Relaxed structures from a DFT study of SF6 adsorbed on 4H-SiC(0001), with one OH on each top Si atom

They can include metastable forms and reference structures, such as a clean host or a free molecule. Learned potentials proposed many of the starting structures, and made any amorphous part.

A slab (C48F6H24O12SSi48), relaxed in r2SCAN+rVV10 with the first 36 atoms held:
139
Lattice="10.6518 0 0 -5.3259 9.2248 0 0 0 32" pbc="T T F"
H 0 0 5
H 5.326 0 5
H 2.663 1.538 5
H 7.989 1.538 5
H 0 3.075 5
H 5.326 3.075 5
H -2.663 4.613 5
H 2.663 4.613 5
H 0 6.15 5
H 5.326 6.15 5
H -2.663 7.688 5
H 2.663 7.688 5
C 0 0 6.098
C 5.326 0 6.098
C 2.663 1.537 6.098
C 7.989 1.537 6.098
C 0 3.075 6.098
C 5.326 3.075 6.098
C -2.663 4.612 6.098
C 2.663 4.612 6.098
C 0 6.15 6.098
C 5.326 6.15 6.098
C -2.663 7.687 6.098
C 2.663 7.687 6.098
Si 3.551 0 6.729
Si 8.877 0 6.729
Si 0.888 1.537 6.729
Si 6.213 1.537 6.729
Si -1.775 3.075 6.729
Si 3.551 3.075 6.729
Si 0.888 4.612 6.729
Si 6.213 4.612 6.729
Si -1.775 6.15 6.729
Si 3.551 6.15 6.729
Si -4.438 7.687 6.729
Si 0.888 7.687 6.729
C 3.551 0.001 8.617
C 8.877 0.001 8.617
C 0.888 1.536 8.617
C 6.214 1.536 8.617
C -1.775 3.076 8.617
C 3.551 3.076 8.617
C 0.888 4.611 8.617
C 6.214 4.611 8.617
C -1.775 6.151 8.617
C 3.551 6.151 8.617
C -4.438 7.686 8.617
C 0.888 7.686 8.617
Si 2.663 1.539 9.246
Si 7.989 1.539 9.246
Si 0 3.073 9.246
Si 5.326 3.073 9.246
Si -2.663 4.614 9.246
Si 2.663 4.614 9.246
Si 0 6.148 9.246
Si 5.326 6.148 9.246
Si -2.663 7.689 9.246
Si 2.663 7.689 9.246
Si -5.326 9.223 9.246
Si 0 9.223 9.246
C 2.663 1.542 11.13
C 7.989 1.542 11.129
C 0 3.07 11.129
C 5.326 3.07 11.129
C -2.663 4.617 11.129
C 2.663 4.617 11.129
C 0 6.145 11.13
C 5.326 6.145 11.129
C -2.663 7.692 11.129
C 2.663 7.692 11.129
C 0 9.22 11.13
C 5.326 9.22 11.129
Si 1.776 0.006 11.764
Si 7.101 0.006 11.765
Si 4.439 1.531 11.765
Si 9.764 1.531 11.764
Si 1.776 3.081 11.764
Si 7.101 3.081 11.764
Si -0.887 4.606 11.764
Si 4.438 4.606 11.763
Si -3.55 6.156 11.763
Si 1.776 6.156 11.764
Si -0.888 7.681 11.765
Si 4.438 7.681 11.763
C 1.781 0.017 13.656
C 7.107 0.017 13.657
C 4.444 1.52 13.657
C 9.77 1.521 13.655
C 1.781 3.092 13.657
C 7.107 3.092 13.656
C -0.882 4.595 13.655
C 4.443 4.595 13.654
C -3.545 6.167 13.654
C 1.781 6.167 13.657
C -0.883 7.67 13.657
C 4.444 7.67 13.654
Si 2.675 1.557 14.265
Si 8.001 1.557 14.265
Si 0.012 3.055 14.265
Si 5.338 3.056 14.265
Si -2.651 4.632 14.264
Si 2.676 4.632 14.265
Si 0.012 6.13 14.266
Si 5.338 6.13 14.26
Si -2.651 7.706 14.266
Si 2.676 7.707 14.265
Si -5.314 9.205 14.263
Si 0.012 9.205 14.266
O 2.778 1.633 15.914
O 8.103 1.635 15.914
O 0.115 2.978 15.914
O 5.441 2.982 15.914
O -2.547 4.708 15.912
O 2.781 4.709 15.914
O 0.114 6.053 15.914
O 5.439 6.053 15.907
O -2.551 7.779 15.915
O 2.781 7.783 15.914
O -5.212 9.13 15.912
O 0.115 9.128 15.915
H 1.979 1.998 16.325
H 7.306 2.007 16.323
H -0.684 2.609 16.323
H 4.643 2.614 16.325
H 1.984 5.078 16.326
H 7.308 5.077 16.324
H -0.684 5.684 16.324
H 4.642 5.682 16.317
H -3.35 8.146 16.326
H 1.984 8.153 16.326
H -0.683 8.76 16.325
H 4.645 8.756 16.323
F 6.004 7.718 18.44
F 6.988 5.721 18.555
F 4.777 5.891 18.783
S 6.023 6.545 19.489
F -3.383 7.198 20.195
F 5.061 7.367 20.423
F 6.042 5.373 20.538

A slab (C48F6H24O12SSi48), relaxed in r2SCAN+rVV10 with the first 36 atoms held:
139
Lattice="10.6518 0 0 -5.3259 9.2248 0 0 0 32" pbc="T T F"
H 0 0 5
H 5.326 0 5
H 2.663 1.538 5
H 7.989 1.538 5
H 0 3.075 5
H 5.326 3.075 5
H -2.663 4.613 5
H 2.663 4.613 5
H 0 6.15 5
H 5.326 6.15 5
H -2.663 7.688 5
H 2.663 7.688 5
C 0 0 6.098
C 5.326 0 6.098
C 2.663 1.537 6.098
C 7.989 1.537 6.098
C 0 3.075 6.098
C 5.326 3.075 6.098
C -2.663 4.612 6.098
C 2.663 4.612 6.098
C 0 6.15 6.098
C 5.326 6.15 6.098
C -2.663 7.687 6.098
C 2.663 7.687 6.098
Si 3.551 0 6.729
Si 8.877 0 6.729
Si 0.888 1.537 6.729
Si 6.213 1.537 6.729
Si -1.775 3.075 6.729
Si 3.551 3.075 6.729
Si 0.888 4.612 6.729
Si 6.213 4.612 6.729
Si -1.775 6.15 6.729
Si 3.551 6.15 6.729
Si -4.438 7.687 6.729
Si 0.888 7.687 6.729
C 3.551 0.001 8.617
C 8.877 0.001 8.617
C 0.888 1.536 8.617
C 6.214 1.536 8.617
C -1.775 3.076 8.617
C 3.551 3.076 8.617
C 0.888 4.611 8.617
C 6.214 4.611 8.617
C -1.775 6.151 8.617
C 3.551 6.151 8.617
C -4.438 7.686 8.617
C 0.888 7.686 8.617
Si 2.663 1.539 9.246
Si 7.989 1.539 9.246
Si 0 3.073 9.246
Si 5.326 3.073 9.246
Si -2.663 4.614 9.246
Si 2.663 4.614 9.246
Si 0 6.148 9.246
Si 5.326 6.148 9.246
Si -2.663 7.689 9.246
Si 2.663 7.689 9.246
Si -5.326 9.223 9.246
Si 0.001 9.223 9.246
C 2.664 1.542 11.129
C 7.989 1.541 11.129
C 0.001 3.07 11.129
C 5.327 3.07 11.129
C -2.662 4.616 11.129
C 2.663 4.617 11.129
C 0.001 6.145 11.13
C 5.326 6.145 11.129
C -2.662 7.691 11.129
C 2.664 7.691 11.13
C 0.001 9.22 11.129
C 5.326 9.22 11.129
Si 1.776 0.006 11.764
Si 7.102 0.006 11.765
Si 4.439 1.53 11.764
Si 9.765 1.53 11.765
Si 1.776 3.081 11.764
Si 7.102 3.081 11.764
Si -0.887 4.605 11.764
Si 4.439 4.605 11.764
Si -3.55 6.155 11.763
Si 1.776 6.156 11.765
Si -0.887 7.68 11.764
Si 4.439 7.68 11.764
C 1.781 0.016 13.655
C 7.107 0.016 13.657
C 4.445 1.52 13.655
C 9.77 1.519 13.657
C 1.781 3.091 13.655
C 7.108 3.091 13.655
C -0.881 4.595 13.656
C 4.444 4.595 13.655
C -3.545 6.165 13.654
C 1.782 6.166 13.657
C -0.881 7.669 13.656
C 4.445 7.67 13.657
Si 2.676 1.556 14.262
Si 8.002 1.556 14.265
Si 0.013 3.054 14.265
Si 5.339 3.055 14.263
Si -2.65 4.631 14.265
Si 2.676 4.631 14.265
Si 0.013 6.13 14.265
Si 5.339 6.129 14.265
Si -2.651 7.705 14.263
Si 2.676 7.706 14.266
Si -5.312 9.204 14.265
Si 0.012 9.204 14.265
O 2.779 1.631 15.91
O 8.103 1.633 15.914
O 0.118 2.977 15.914
O 5.444 2.981 15.911
O -2.548 4.708 15.913
O 2.78 4.705 15.914
O 0.115 6.053 15.914
O 5.442 6.053 15.913
O -2.549 7.778 15.91
O 2.779 7.783 15.914
O -5.208 9.128 15.915
O 0.114 9.129 15.914
H 1.982 1.999 16.323
H 7.305 2.002 16.324
H -0.68 2.61 16.326
H 4.646 2.615 16.325
H 1.981 5.072 16.326
H 7.306 5.077 16.323
H -0.684 5.688 16.325
H 4.644 5.682 16.323
H -3.345 8.15 16.323
H 1.981 8.151 16.325
H -0.684 8.763 16.326
H 4.646 8.759 16.326
F -1.93 9.075 18.429
F 4.599 1.725 18.49
F 2.402 1.797 18.862
S 3.611 1.001 19.481
F 4.82 0.206 20.1
F 2.627 0.278 20.472
F 3.828 2.151 20.533

A slab (C48F6H24O12SSi48), relaxed in r2SCAN+rVV10 with the first 36 atoms held:
139
Lattice="10.6518 0 0 -5.3259 9.2248 0 0 0 32" pbc="T T F"
H 0 0 5
H 5.326 0 5
H 2.663 1.538 5
H 7.989 1.538 5
H 0 3.075 5
H 5.326 3.075 5
H -2.663 4.613 5
H 2.663 4.613 5
H 0 6.15 5
H 5.326 6.15 5
H -2.663 7.688 5
H 2.663 7.688 5
C 0 0 6.098
C 5.326 0 6.098
C 2.663 1.537 6.098
C 7.989 1.537 6.098
C 0 3.075 6.098
C 5.326 3.075 6.098
C -2.663 4.612 6.098
C 2.663 4.612 6.098
C 0 6.15 6.098
C 5.326 6.15 6.098
C -2.663 7.687 6.098
C 2.663 7.687 6.098
Si 3.551 0 6.729
Si 8.877 0 6.729
Si 0.888 1.537 6.729
Si 6.213 1.537 6.729
Si -1.775 3.075 6.729
Si 3.551 3.075 6.729
Si 0.888 4.612 6.729
Si 6.213 4.612 6.729
Si -1.775 6.15 6.729
Si 3.551 6.15 6.729
Si -4.438 7.687 6.729
Si 0.888 7.687 6.729
C 3.551 0.001 8.617
C 8.877 0.002 8.617
C 0.888 1.536 8.617
C 6.214 1.536 8.617
C -1.775 3.076 8.617
C 3.551 3.076 8.617
C 0.888 4.611 8.617
C 6.214 4.611 8.617
C -1.775 6.151 8.617
C 3.551 6.151 8.617
C -4.438 7.686 8.617
C 0.888 7.686 8.617
Si 2.663 1.539 9.246
Si 7.989 1.539 9.246
Si 0 3.073 9.246
Si 5.326 3.073 9.246
Si -2.663 4.614 9.246
Si 2.663 4.614 9.246
Si 0 6.148 9.246
Si 5.326 6.149 9.246
Si -2.662 7.689 9.246
Si 2.663 7.689 9.246
Si -5.325 9.223 9.246
Si 0 9.223 9.246
C 2.664 1.542 11.129
C 7.989 1.542 11.13
C 0 3.071 11.129
C 5.327 3.07 11.129
C -2.662 4.617 11.13
C 2.664 4.617 11.129
C 0 6.146 11.129
C 5.327 6.146 11.129
C -2.662 7.692 11.129
C 2.664 7.692 11.129
C 0.001 9.22 11.13
C 5.326 9.221 11.13
Si 1.776 0.007 11.764
Si 7.102 0.007 11.765
Si 4.439 1.531 11.764
Si 9.765 1.531 11.765
Si 1.776 3.081 11.763
Si 7.101 3.082 11.765
Si -0.887 4.606 11.764
Si 4.439 4.606 11.763
Si -3.55 6.157 11.764
Si 1.775 6.157 11.763
Si -0.887 7.681 11.765
Si 4.439 7.681 11.764
C 1.781 0.018 13.656
C 7.107 0.017 13.657
C 4.444 1.521 13.656
C 9.77 1.521 13.657
C 1.781 3.092 13.654
C 7.107 3.092 13.657
C -0.882 4.596 13.657
C 4.445 4.596 13.653
C -3.544 6.168 13.655
C 1.781 6.168 13.653
C -0.881 7.671 13.657
C 4.444 7.671 13.655
Si 2.676 1.558 14.264
Si 8.002 1.558 14.266
Si 0.014 3.056 14.265
Si 5.338 3.057 14.266
Si -2.65 4.633 14.266
Si 2.676 4.633 14.258
Si 0.013 6.13 14.265
Si 5.339 6.131 14.263
Si -2.65 7.708 14.265
Si 2.676 7.707 14.265
Si -5.313 9.205 14.265
Si 0.013 9.206 14.266
O 2.778 1.636 15.913
O 8.104 1.634 15.915
O 0.119 2.98 15.915
O 5.436 2.983 15.916
O -2.548 4.71 15.914
O 2.777 4.711 15.904
O 0.12 6.053 15.914
O 5.443 6.056 15.911
O -2.547 7.785 15.914
O 2.779 7.78 15.914
O -5.211 9.128 15.914
O 0.115 9.13 15.915
H 1.982 2.01 16.323
H 7.306 2.002 16.326
H -0.678 2.61 16.326
H 4.636 2.616 16.325
H 1.979 5.082 16.315
H 7.306 5.079 16.325
H -0.677 5.684 16.326
H 4.646 5.688 16.324
H 1.98 8.146 16.326
H -3.346 8.152 16.324
H -0.684 8.763 16.325
H 4.644 8.757 16.324
F 3.148 3.194 18.492
F 4.352 5.069 18.548
F 2.131 5.165 18.72
S 3.277 4.405 19.489
F 4.421 3.648 20.259
F 2.203 3.743 20.43
F 3.406 5.615 20.486

A slab (C48F6H24O12SSi48), relaxed in r2SCAN+rVV10 with the first 36 atoms held:
139
Lattice="10.6518 0 0 -5.3259 9.2248 0 0 0 32" pbc="T T F"
H 0 0 5
H 5.326 0 5
H 2.663 1.538 5
H 7.989 1.538 5
H 0 3.075 5
H 5.326 3.075 5
H -2.663 4.613 5
H 2.663 4.613 5
H 0 6.15 5
H 5.326 6.15 5
H -2.663 7.688 5
H 2.663 7.688 5
C 0 0 6.098
C 5.326 0 6.098
C 2.663 1.537 6.098
C 7.989 1.537 6.098
C 0 3.075 6.098
C 5.326 3.075 6.098
C -2.663 4.612 6.098
C 2.663 4.612 6.098
C 0 6.15 6.098
C 5.326 6.15 6.098
C -2.663 7.687 6.098
C 2.663 7.687 6.098
Si 3.551 0 6.729
Si 8.877 0 6.729
Si 0.888 1.537 6.729
Si 6.213 1.537 6.729
Si -1.775 3.075 6.729
Si 3.551 3.075 6.729
Si 0.888 4.612 6.729
Si 6.213 4.612 6.729
Si -1.775 6.15 6.729
Si 3.551 6.15 6.729
Si -4.438 7.687 6.729
Si 0.888 7.687 6.729
C 3.551 0.001 8.617
C 8.877 0.001 8.617
C 0.888 1.536 8.617
C 6.214 1.536 8.617
C -1.775 3.076 8.617
C 3.551 3.076 8.617
C 0.888 4.611 8.617
C 6.214 4.611 8.617
C -1.775 6.151 8.617
C 3.551 6.151 8.617
C -4.438 7.686 8.617
C 0.888 7.686 8.617
Si 2.663 1.539 9.246
Si 7.989 1.539 9.246
Si 0 3.073 9.247
Si 5.326 3.073 9.246
Si -2.663 4.614 9.246
Si 2.663 4.614 9.246
Si 0 6.148 9.247
Si 5.326 6.148 9.246
Si -2.663 7.689 9.246
Si 2.663 7.689 9.246
Si -5.326 9.223 9.246
Si 0 9.223 9.246
C 2.663 1.542 11.129
C 7.99 1.542 11.129
C 0 3.07 11.13
C 5.326 3.07 11.129
C -2.662 4.617 11.129
C 2.663 4.617 11.129
C 0 6.145 11.13
C 5.327 6.146 11.129
C -2.662 7.692 11.13
C 2.663 7.692 11.13
C 0.001 9.22 11.129
C 5.326 9.22 11.13
Si 1.776 0.006 11.765
Si 7.101 0.006 11.765
Si 4.438 1.53 11.763
Si 9.764 1.531 11.765
Si 1.776 3.082 11.765
Si 7.102 3.082 11.763
Si -0.888 4.606 11.765
Si 4.438 4.606 11.763
Si -3.55 6.156 11.765
Si 1.776 6.156 11.765
Si -0.887 7.681 11.765
Si 4.439 7.681 11.765
C 1.781 0.017 13.657
C 7.107 0.017 13.657
C 4.444 1.52 13.653
C 9.77 1.52 13.657
C 1.781 3.092 13.657
C 7.108 3.092 13.653
C -0.882 4.595 13.658
C 4.444 4.596 13.654
C -3.545 6.167 13.657
C 1.781 6.167 13.658
C -0.882 7.67 13.657
C 4.444 7.67 13.657
Si 2.676 1.557 14.265
Si 8.001 1.558 14.266
Si 0.012 3.055 14.267
Si 5.339 3.055 14.257
Si -2.651 4.632 14.267
Si 2.676 4.632 14.266
Si 0.012 6.13 14.267
Si 5.338 6.13 14.265
Si -2.65 7.707 14.266
Si 2.675 7.707 14.266
Si -5.314 9.205 14.266
Si 0.012 9.206 14.266
O 2.782 1.634 15.914
O 8.103 1.636 15.914
O 0.115 2.978 15.915
O 5.441 2.977 15.903
O -2.553 4.705 15.916
O 2.783 4.708 15.915
O 0.115 6.054 15.915
O 5.441 6.053 15.914
O -2.548 7.783 15.915
O 2.778 7.785 15.915
O -5.211 9.127 15.915
O 0.114 9.133 15.915
H 1.986 2.003 16.327
H 7.306 2.007 16.325
H -0.683 2.609 16.325
H 4.644 2.604 16.313
H 1.986 5.078 16.327
H 7.3 5.073 16.325
H -0.683 5.686 16.326
H 4.646 5.677 16.324
H -3.347 8.151 16.325
H 1.981 8.157 16.325
H -0.684 8.765 16.326
H 4.643 8.758 16.325
F 5.859 4.538 18.491
F 6.621 2.449 18.642
F 4.424 2.836 18.631
S 5.642 3.343 19.493
F 4.665 4.235 20.344
F 6.857 3.847 20.356
F 5.426 2.149 20.494
